Relaxed surfaces of NiHf (Cmcm)

Miller indices refer to the conventional cell with roughly a = 3.2 Å, b = 9.8 Å, c = 4.1 Å. A slab's termination, or an adsorbate's site, needn't be the most stable one. Unless it was free, the lattice is the bulk crystal's, which may come from another functional.

A (010) slab (4 Hf and 4 Ni atoms), relaxed in r2SCAN:
8
Lattice="3.2138 0 0 0 4.0461 0 0 0 22.6588" pbc="T T F"
Hf 0 3.035 7.575
Ni 1.607 1.012 8.05
Ni 1.607 3.035 9.677
Hf 0 1.012 10.238
Hf 1.607 3.035 12.421
Ni 0 1.012 12.981
Ni 0 3.035 14.609
Hf 1.607 1.012 15.084

A (010) slab with H added as an adsorbate (1 H, 8 Hf and 8 Ni atoms), relaxed in r2SCAN with the first 8 atoms held:
17
Lattice="3.2138 4.0461 0 -3.2138 4.0461 0 0 0 22.6588" pbc="T T F"
Hf 0 3.035 6.325
Hf 0 7.081 6.325
Ni -1.607 5.058 6.8
Ni 1.607 5.058 6.8
Ni -1.607 3.035 8.427
Ni 1.607 3.035 8.427
Hf 0 1.012 8.988
Hf 0 5.058 8.988
Hf -1.608 3.033 11.159
Hf 1.608 3.033 11.159
Ni 0 5.033 11.743
Ni 0 1.034 11.761
Ni 0 7.07 13.343
Ni 0 3.01 13.393
Hf -1.601 5.031 13.81
Hf 1.601 5.031 13.81
H 0 3.86 14.762

A (010) slab with H added as an adsorbate (1 H, 8 Hf and 8 Ni atoms), relaxed in r2SCAN with the first 8 atoms held:
17
Lattice="3.2138 4.0461 0 -3.2138 4.0461 0 0 0 22.6588" pbc="T T F"
Hf 0 3.035 6.325
Hf 0 7.081 6.325
Ni -1.607 5.058 6.8
Ni 1.607 5.058 6.8
Ni -1.607 3.035 8.427
Ni 1.607 3.035 8.427
Hf 0 1.012 8.988
Hf 0 5.058 8.988
Hf -1.607 3.031 11.136
Hf 1.607 3.029 11.18
Ni -0.002 1.006 11.758
Ni 0.002 5.052 11.758
Ni -0.189 3.028 13.398
Ni 0.189 7.075 13.398
Hf 1.607 4.887 13.817
Hf -1.607 5.217 13.814
H -1.607 3.03 14.399

A (010) slab with H added as an adsorbate (1 H, 8 Hf and 8 Ni atoms), relaxed in r2SCAN with the first 8 atoms held:
17
Lattice="3.2138 4.0461 0 -3.2138 4.0461 0 0 0 22.6588" pbc="T T F"
Hf 0 3.035 6.325
Hf 0 7.081 6.325
Ni -1.607 5.058 6.8
Ni 1.607 5.058 6.8
Ni -1.607 3.035 8.427
Ni 1.607 3.035 8.427
Hf 0 1.012 8.988
Hf 0 5.058 8.988
Hf -1.608 3.035 11.157
Hf 1.608 3.035 11.157
Ni 0 1.032 11.764
Ni 0 5.037 11.764
Ni 0 3.035 13.386
Ni 0 7.081 13.361
Hf -1.607 5.058 13.813
Hf 1.607 5.058 13.813
H 0 3.035 14.92

A (010) slab with S added as an adsorbate (8 Hf, 8 Ni and 1 S atoms), relaxed in r2SCAN with the first 8 atoms held:
17
Lattice="3.2138 4.0461 0 -3.2138 4.0461 0 0 0 22.6588" pbc="T T F"
Hf 0 3.035 6.325
Hf 0 7.081 6.325
Ni -1.607 5.058 6.8
Ni 1.607 5.058 6.8
Ni -1.607 3.035 8.427
Ni 1.607 3.035 8.427
Hf 0 1.012 8.988
Hf 0 5.058 8.988
Hf -1.607 3.035 11.112
Hf 1.607 3.035 11.171
Ni 0 1.012 11.777
Ni 0 5.058 11.777
Ni -0.198 3.035 13.372
Ni 0.198 7.081 13.372
Hf 1.607 4.847 13.808
Hf -1.607 5.268 13.808
S -1.607 3.035 15.145

A (010) slab with S added as an adsorbate (8 Hf, 8 Ni and 1 S atoms), relaxed in r2SCAN with the first 8 atoms held:
17
Lattice="3.2138 4.0461 0 -3.2138 4.0461 0 0 0 22.6588" pbc="T T F"
Hf 0 3.035 6.325
Hf 0 7.081 6.325
Ni -1.607 5.058 6.8
Ni 1.607 5.058 6.8
Ni -1.607 3.035 8.427
Ni 1.607 3.035 8.427
Hf 0 1.012 8.988
Hf 0 5.058 8.988
Hf -1.622 3.027 11.168
Hf 1.609 3.034 11.172
Ni -0.002 0.982 11.703
Ni -0.012 5.085 11.753
Ni -0.033 3.019 13.238
Ni 0.02 7.165 13.358
Hf -1.603 5.112 13.87
Hf 1.583 5.066 13.869
S 0.006 6.199 15.457
